Relaxed structures: amorphous Si65B27La8 oxynitride with 24% N

A learned potential made each cell by melting and quenching, and DFT then relaxed it at 0 K.

A cell of the glass, with its volume free (B10La3N15O47Si25), relaxed in r2SCAN+rVV10:
100
Lattice="10.8031 0 0 0 10.8031 0 0 0 10.8031" pbc="T T T"
O 8.885 1.122 0.06
O 6.633 2.543 0.057
O 6.533 7.845 0.097
Si 5.836 9.368 0.06
O 8.972 3.878 0.32
O 2.966 1.312 0.4
B 1.742 1.874 0.631
N 9.58 6.194 0.783
O 4.452 3.813 0.867
O 0.949 10.01 0.927
O 4.547 6.403 0.951
B 10.573 7.193 0.952
O 7.18 5.646 1.245
Si 5.607 2.731 1.323
Si 6.093 6.81 1.287
B 3.639 0.886 1.512
B 8.535 5.551 1.614
O 5.308 9.483 1.633
O 0.953 1.451 1.712
B 0.742 0.1 1.979
N 4.875 1.337 2.003
La 2.555 8.397 2.026
O 10.625 7.935 2.138
O 3.106 10.784 2.422
O 6.618 3.185 2.509
O 8.673 4.937 2.815
N 6.083 7.558 2.84
B 5.327 8.75 2.826
Si 10.196 9.053 3.31
O 8.602 9.456 3.328
N 0.455 10.349 3.257
Si 4.681 0.241 3.508
Si 7.321 4.232 3.461
O 8.643 1.155 3.826
O 1.703 4.707 3.782
N 4.338 9.17 3.8
N 3.057 6.79 3.861
O 6.308 10.764 3.911
O 6.187 5.223 4.021
O 10.399 2.921 4.194
Si 7.861 10.599 4.236
Si 6.43 6.779 4.33
B 2.654 5.566 4.43
Si 0.383 4.28 4.63
O 7.993 7.021 4.627
O 3.929 1.046 4.679
La 1.74 1.221 4.68
O 10.411 8.159 4.651
Si 8.974 2.344 4.832
O 7.924 3.548 4.78
O 10.241 5.55 4.805
Si 3.883 7.862 4.898
Si 9.495 6.941 5.149
N 5.399 7.354 5.563
O 3.074 5.133 5.748
O 8.172 10.38 5.86
O 1.035 3.626 6.003
O 2.915 7.998 6.203
N 8.811 1.885 6.477
O 1.223 0.562 6.723
O 9.371 7.031 6.756
B 8.547 0.487 6.875
Si 1.985 4.637 6.874
B 5.626 7.267 6.969
O 9.457 4.468 7.215
N 1.023 6.043 7.171
Si 1.818 7.552 7.33
O 0.8 8.813 7.317
Si 8.402 3.235 7.496
O 6.885 3.84 7.499
O 6.575 6.391 7.452
Si 10.18 5.874 7.632
Si 1.547 10.231 7.776
O 5.17 8.191 7.908
O 3.176 10 7.943
O 8.634 -0.001 8.154
O 2.256 3.888 8.281
Si 6.456 5.061 8.521
Si 3.846 8.741 8.726
La 7.969 8.062 8.767
N 2.626 7.541 8.87
O 8.562 2.641 8.963
O 9.806 6.584 9.053
N 5.05 5.134 9.312
O 1.032 10.36 9.306
O 10.776 4.559 9.437
O 7.838 5.372 9.418
Si 1.528 4.2 9.742
Si 8.48 10.678 9.88
B 1.952 6.866 10.028
N 6.873 10.231 9.965
Si 9.385 5.232 10.139
O 4.324 9.169 10.22
N 9.471 9.328 10.187
Si 0.311 9.345 10.356
Si 8.219 2.572 10.533
N 2.406 5.498 10.465
O 1.368 2.913 10.681
Si 4.171 5.136 10.685
N 0.885 7.619 10.742

A cell of the glass, with its volume free (B10La3N15O47Si25), relaxed in r2SCAN+rVV10:
100
Lattice="10.9522 0 0 0 10.9522 0 0 0 10.9522" pbc="T T T"
O 2.137 6.66 0.076
B 0.602 3.159 0.239
O 8.9 1.66 0.3
B 3.304 6.498 0.733
Si 5.697 7.506 0.811
O 3.803 5.239 1.003
N 6.424 1.061 1.123
O 4.077 7.598 1.109
B 5.138 4.935 1.235
N 1.939 10.715 1.181
N 10.596 3.424 1.315
O 6.074 5.971 1.285
Si 0.686 9.519 1.333
O 5.466 3.631 1.438
N 10.882 5.983 1.546
O 6.447 8.733 1.551
Si 9.648 2.042 1.655
Si 5.201 2.09 1.867
O 3.61 1.73 1.982
B 10.427 4.687 2.042
O 1.521 8.178 1.99
O 10.678 0.905 2.197
N 10.31 8.976 2.437
Si 2.92 0.309 2.489
Si 0.146 7.424 2.556
Si 7.213 0.982 2.72
B 6.919 9.182 2.742
O 8.479 2.046 2.805
O 4.045 10.241 2.892
N 7.8 10.348 2.975
O 9.821 4.571 3.28
N 5.875 1.747 3.438
Si 9.337 9.741 3.607
O 1.832 0.602 3.723
Si 0.255 0.94 3.754
O 6.625 8.37 3.825
O 0.12 6.874 4.065
La 3.801 8.327 4.05
O 2.384 5.598 4.341
O 10.935 2.392 4.398
O 4.354 3.718 4.41
O 10.223 10.818 4.459
Si 10.089 3.741 4.642
O 8.858 8.605 4.662
Si 5.116 2.348 4.813
B 7.614 8.084 4.777
Si 0.986 5.986 5.073
Si 3.719 5.016 5.22
N 4.713 6.364 5.268
O 8.705 3.533 5.435
O 1.961 8.537 5.38
O 4.109 1.333 5.593
O 0.128 4.667 5.561
O 4.578 9.874 5.639
O 7.349 7.222 5.747
O 6.214 2.63 5.989
B 3.992 0.006 6.053
Si 5.943 6.655 6.339
Si 7.738 2.774 6.461
B 1.627 8.005 6.542
O 3.089 4.419 6.575
O 1.153 6.664 6.559
O 8.319 1.307 6.874
O 6.442 5.297 7.042
N 3.074 0.029 7.257
B 2.127 1.008 7.396
O 5.619 7.734 7.528
N 1.219 1.868 7.754
O 1.714 8.578 7.784
O 7.624 3.395 7.962
La 1.403 4.501 8.057
Si 2.661 9.714 8.406
Si 8.739 1.345 8.453
Si 7.011 4.836 8.48
O 9.852 2.579 8.723
La 4.864 2.288 8.758
N 9.915 0.172 8.932
Si 4.886 7.692 8.94
Si 0.112 1.473 9.038
O 8.235 5.752 8.986
O 4.018 6.304 9.047
N 9.086 8.371 9.039
O 3.951 9.017 9.069
O 3.412 4.016 9.186
Si 9.424 6.825 9.208
O 7.311 1.181 9.346
B 4.406 4.967 9.256
N 5.723 4.467 9.468
N 10.86 6.089 9.522
O 1.796 10.576 9.47
Si 9.555 9.698 9.882
O 5.93 7.713 10.183
O 3.639 1.226 10.292
N 0.873 1.853 10.542
Si 2.17 0.682 10.693
O 1.238 4.27 10.727
O 8.251 10.176 10.833
Si 7.615 0.701 10.913
Si 0.727 5.851 10.938
O 10.859 9.451 10.876

A cell of the glass, with its volume free (B10La3N15O47Si25), relaxed in r2SCAN+rVV10:
100
Lattice="10.9417 0 0 0 10.9417 0 0 0 10.9417" pbc="T T T"
Si 8.835 5.18 0.117
N 0.821 10.914 0.072
B 1.121 9.664 0.215
O 1.459 8.44 0.421
N 6.43 1.031 0.559
O 7.646 9.628 0.553
Si 4.595 6.822 0.705
N 9.219 1.034 0.806
O 8.537 3.787 0.893
O 1.707 5.045 1.019
N 4.327 2.346 1.068
O 8.803 6.491 1.056
Si 7.777 0.165 1.199
O 0.128 2.939 1.265
N 3.701 8.063 1.316
B 5.736 1.978 1.372
Si 9.506 2.592 1.504
B 2.345 8.326 1.581
Si 1.164 3.932 2.049
O 5.038 5.947 2.044
B 3.569 2.375 2.274
O 6.332 2.497 2.477
Si 8.811 7.168 2.551
O 10.048 8.216 2.704
N 2.433 3.09 2.762
O 7.662 10.765 2.795
N 1.875 8.577 2.88
N 7.336 7.787 2.985
O 9.218 2.956 3.122
La 6.542 4.817 3.136
O 0.316 4.625 3.256
O 4.001 1.619 3.425
O 8.889 5.674 3.397
La 4.148 8.018 3.634
Si 0.406 8.64 3.649
Si 7.291 9.309 3.62
Si 9.772 4.357 3.818
O 5.791 9.719 4.13
Si 2.83 2.446 4.333
O 0.282 10.125 4.405
La 6.173 1.092 4.576
O 0.219 7.502 4.826
O 1.616 1.561 4.903
O 8.313 9.588 4.898
O 6.218 3.424 5.009
N 2.83 6.624 5.032
O 3.582 3.519 5.28
Si 1.157 0.065 5.445
O 9.475 4.223 5.397
N 5.152 5.757 5.658
Si 1.288 6.663 5.678
O 2.556 10.228 5.738
O 0.867 5.091 5.91
O 4.425 0.778 6.004
Si 5.036 3.996 5.961
B 3.69 6.074 5.955
O 7.226 7.659 6.255
Si 8.035 9.073 6.399
B 3.654 10.74 6.467
Si 10.548 4.397 6.617
O 0.336 0.374 6.822
Si 5.873 6.915 6.754
O 4.82 8.17 6.861
O 10.825 2.913 7.145
O 7.177 10.309 7.112
O 8.785 1.12 7.152
O 1.3 7.323 7.194
O 3.397 5.784 7.294
O 9.37 8.869 7.289
N 5.146 3.427 7.5
Si 10.336 1.448 7.597
B 7.706 0.489 7.729
O 3.837 10.124 7.697
O 10.107 5.375 7.827
B 3.997 8.786 7.804
O 6.112 6.196 8.165
Si 2.448 6.747 8.2
B 4.854 2.639 8.447
O 3.323 8.02 8.725
O 7.105 1.026 8.827
Si 9.312 8.633 8.912
O 10.394 1.466 9.212
Si 10.853 5.965 9.164
N 1.61 5.778 9.323
O 10.392 7.511 9.341
N 7.735 8.124 9.277
Si 6.867 6.651 9.508
N 4.67 1.863 9.587
O 9.545 10.052 9.666
O 5.657 10.025 9.845
Si 5.918 0.693 9.906
O 7.662 5.326 9.967
O 2.87 3.38 10.262
Si 10.273 0.388 10.432
O 10.272 5.059 10.373
Si 6.685 8.884 10.423
Si 2.499 4.957 10.545
B 3.886 2.538 10.644
O 3.911 5.726 10.627
N 5.93 7.388 10.742

A cell of the glass, with its volume free (B11La3N14O46Si23), relaxed in r2SCAN+rVV10:
97
Lattice="10.7786 0 0 0 10.7786 0 0 0 10.7786" pbc="T T T"
B 1.982 6.5 0.205
N 3.418 7.072 0.166
B 5.157 9.485 0.166
N 2.651 1.149 0.342
O 1.672 3.319 0.276
N 7.546 4.086 0.621
O 10.087 4.224 0.606
Si 6.222 4.995 0.604
O 8.97 7.652 0.68
Si 8.825 3.082 0.774
B 3.535 8.044 1.231
Si 0.835 4.339 1.261
O 4.506 9.009 1.267
N 1.724 5.76 1.466
O 8.6 10.189 1.75
Si 9.142 8.633 1.913
Si 2.959 0.961 2.084
O 5.655 5.391 2.074
O 10.724 8.843 2.214
N 9.037 2.126 2.281
N 2.557 7.939 2.259
O 4.542 0.906 2.419
B 2.397 6.505 2.538
O 2.03 10.519 2.551
Si 8.404 0.578 2.843
N 0.587 3.701 2.787
O 2.562 2.284 2.935
O 6.185 3.016 2.874
Si 1.416 9.03 2.871
O 8.234 8.001 3.132
O 6.862 0.628 3.338
Si 5.602 1.618 3.43
Si 10.019 2.898 3.442
Si 6.191 4.558 3.351
B 1.372 2.687 3.454
O 3.046 6.08 3.67
N 7.694 5.253 3.829
Si 7.38 6.987 4.022
O 5.725 7.209 3.964
O 9.184 0.162 4.241
N 0.505 2.011 4.404
O 1.23 8.733 4.426
Si 4.415 6.368 4.546
N 5.037 4.754 4.622
O 5.039 2.055 4.91
N 9.327 3.569 4.86
B 8.322 4.568 5.007
Si 4.56 3.473 5.611
O 7.853 7.237 5.564
Si 8.914 0.225 5.831
Si 10.524 2.672 5.784
O 2.95 3.437 5.881
O 4.009 7.094 5.965
O 7.311 0.337 6.078
O 3.446 10.655 6.195
N 7.818 4.897 6.33
B 7.309 6.27 6.379
La 1.467 9.543 6.373
O 9.747 1.456 6.526
O 9.541 9.758 6.666
O 0.736 3.435 6.801
B 2.113 3.444 6.992
O 5.311 3.73 7.072
O 6.202 6.495 7.082
B 3.807 0.397 7.327
Si 6.646 0.921 7.429
Si 4.789 7.244 7.407
O 5.01 1.09 7.538
Si 6.945 3.974 7.502
O 7.295 2.372 7.666
O 2.572 8.179 7.912
O 5.381 8.62 8.094
O 2.617 3.407 8.235
Si 9.461 9.361 8.304
O 0.123 8.592 8.362
O 2.903 0.517 8.452
O 4.243 6.193 8.537
O 6.947 10.696 8.629
N 8.207 8.326 8.651
O 7.137 4.68 8.884
Si 6.751 9.094 8.933
Si 1.511 8.074 9.134
O 9.65 10.764 9.135
La 4.316 2.741 9.325
B 9.923 1.098 9.87
La 8.891 6.184 9.875
N 1.058 6.698 9.971
Si 2.891 10.638 9.977
O 0.483 1.406 10.09
Si 4.583 6.225 10.099
O 1.901 9.396 10.122
O 4.493 10.41 10.163
O 8.962 1.922 10.386
O 6.361 9.069 10.533
O 4.713 4.604 10.627
O 6.157 6.465 10.569
B 1.499 1.998 10.763

A cell of the glass, with its volume free (B10La3N15O47Si25), relaxed in r2SCAN+rVV10:
100
Lattice="10.8289 0 0 0 10.8289 0 0 0 10.8289" pbc="T T T"
N 1.932 4.554 0.114
Si 0.896 5.905 0.091
O 3.642 9.626 0.132
O 10.125 5.592 0.234
O 10 8.364 0.155
N 4.461 1.374 0.312
Si 6.202 1.864 0.309
O 6.712 5.492 0.286
O 1.771 0.702 0.495
Si 9.219 6.927 0.498
Si 0.249 1.232 0.834
Si 5.404 4.717 0.823
O 7.274 0.877 1.04
B 4.315 2.461 1.268
O 6.013 9.463 1.334
N 5.644 3.121 1.37
O 1.247 6.808 1.4
O 0.535 2.759 1.577
Si 1.834 3.771 1.63
O 3.175 2.898 1.864
O 4.645 5.591 1.948
Si 7.12 10.422 2.041
N 10.189 0.57 2.068
N 8.614 6.916 2.058
B 9.878 10.063 2.373
N 8.516 9.516 2.461
B 1.607 6.327 2.615
O 0.042 9.13 2.702
O 1.682 4.926 2.792
B 8.556 8.103 2.901
O 6.549 0.329 3.421
Si 5.072 5.62 3.493
Si 8.272 6.001 3.489
O 6.676 5.657 3.61
La 9.766 2.346 3.698
N 1.871 7.292 3.655
Si 1.158 8.895 3.814
O 2.459 9.961 3.781
O 9.18 4.774 3.956
O 4.289 6.854 4.148
O 4.615 4.229 4.215
N 8.494 7.54 4.257
B 3.054 7.325 4.488
O 2.485 1.567 4.725
Si 6.169 10.648 4.903
Si 2.99 0.051 4.992
O 6.521 9.1 5.04
O 4.607 0.119 5.211
O 0.52 3.286 5.193
N 9.706 0.416 5.312
N 0.468 9.158 5.373
O 2.952 8.042 5.638
Si 7.84 8.313 5.596
B 10.044 9.9 5.669
Si 1.841 2.606 5.8
Si 4.586 4.131 5.821
N 8.325 2.719 5.867
O 6.943 0.507 6.187
B 7.198 3.484 6.157
Si 8.56 1.106 6.347
O 5.819 3.087 6.302
O 8.996 9.169 6.319
N 3.054 3.706 6.36
O 7.423 4.845 6.413
O 5.003 5.588 6.421
La 9.942 4.768 6.545
Si 1.607 8.513 6.507
O 2.49 10.412 6.509
O 7.199 7.328 6.705
O 0.831 7.003 6.945
Si 6.425 5.979 7.063
O 1.54 1.814 7.185
Si 1.732 0.34 7.844
O 0.818 4.342 7.85
Si 2.405 4.278 7.847
O 8.844 1.012 7.949
O 2.36 8.466 8.019
La 5.386 1.002 8.116
O 2.935 5.792 8.196
Si 1.818 6.964 8.281
N 0.373 10.397 8.261
O 6.294 5.916 8.64
O 8.632 3.896 8.68
Si 9.867 0.203 8.991
O 3.008 0.482 8.957
O 3.037 3.38 9.056
B 7.776 3.147 9.191
O 8.813 9.861 9.505
O 5.744 10.22 9.537
N 6.742 2.382 9.622
O 1.048 6.847 9.653
Si 6.629 6.709 10.005
B 3.116 4.231 10.147
N 8.132 7.448 10.071
B 8.97 8.668 10.088
O 10.25 1.241 10.246
O 5.378 7.69 10.334
O 4.358 4.658 10.429
Si 3.161 0.313 10.626
Si 5.223 9.252 10.735

A cell of the glass, with its volume free (B10La3N15O47Si25), relaxed in r2SCAN+rVV10:
100
Lattice="10.8523 0 0 0 10.8523 0 0 0 10.8523" pbc="T T T"
Si 3.319 1.876 0.044
N 9.825 9.7 0.068
N 4.213 3.278 0.253
Si 8.457 5.714 0.328
O 0.52 4.785 0.4
O 6.846 5.513 0.482
O 0.531 7.581 0.474
Si 5.35 6.122 0.848
O 7.778 2.654 1.135
O 5.473 7.719 1.175
Si 9.197 1.953 1.341
O 7.673 9.105 1.407
O 2.903 1.295 1.518
Si 9.148 9.738 1.576
N 9.291 5.54 1.824
N 1.503 9.755 1.783
Si 10.724 4.508 1.924
O 10.267 2.947 2.037
Si 0.789 8.282 1.951
N 9.194 0.455 2.212
O 5.7 0.694 2.198
La 5.781 2.899 2.171
Si 6.574 8.3 2.248
Si 2.686 10.705 2.162
O 4.945 5.5 2.342
N 10.038 8.638 2.574
O 7.254 6.979 2.938
O 1.576 7.207 2.853
B 5.234 10.499 2.863
O 3.874 10.356 3.159
N 0.889 4.794 3.258
Si 8.584 6.069 3.294
O 6.002 9.412 3.269
B 1.758 5.956 3.352
B 9.459 8.427 3.847
Si 9.022 0.343 3.871
Si 4.468 5.925 3.902
O 8.335 4.611 4.031
N 2.874 5.515 4.136
O 7.876 1.451 4.182
O 3.486 3.029 4.227
O 4.544 7.517 4.231
N 9.386 7.096 4.431
O 8.774 9.583 4.389
Si 2.052 3.979 4.543
O 1.143 2.575 4.706
O 10.289 0.623 4.829
O 5.563 5.074 4.794
O 5.559 1.688 5.047
B 4.622 8.222 5.413
Si 4.126 2.321 5.54
Si 8.728 4.117 5.54
Si 7.092 1.73 5.587
Si 0.153 1.85 5.714
O 3.823 9.305 5.692
B 9.667 6.689 5.807
O 9.762 2.935 5.933
O 3.264 1.053 6.004
N 7.282 3.38 6.143
O 2.042 4.301 6.281
Si 5.888 4.395 6.262
O 9.238 5.441 6.282
O 5.516 7.807 6.368
O 7.716 0.752 6.67
N 4.504 3.512 6.741
N 10.3 7.556 6.698
La 9.598 9.935 6.848
Si 3.572 10.501 6.757
N 0.442 1.03 7.121
Si 3.222 4.563 7.384
O 6.331 5.504 7.359
O 3.847 6.088 7.423
Si 5.328 6.783 7.623
O 2.263 10.252 7.658
O 4.872 10.733 7.706
B 1.208 0.247 8.002
B 10.592 7.243 8.028
La 8.326 2.362 8.569
O 0.046 6.089 8.746
O 9.033 0.18 8.785
O 10.51 8.377 8.849
O 0.436 3.554 8.942
N 2.873 4.171 9.047
N 5.732 7.533 9.039
O 6.333 1.675 9.119
Si 5.352 0.428 9.163
O 0.764 0.002 9.297
B 1.762 3.273 9.335
B 5.928 8.731 9.447
Si 10.72 4.841 9.749
O 6.125 9.955 9.83
Si 10.159 0.159 9.949
O 9.081 4.636 10.05
O 4.058 0.661 10.105
O 1.915 2.194 10.132
B 3.837 4.345 10.25
Si 10.17 8.132 10.417
O 8.857 7.16 10.536
O 4.299 5.641 10.563
O 9.815 1.573 10.704
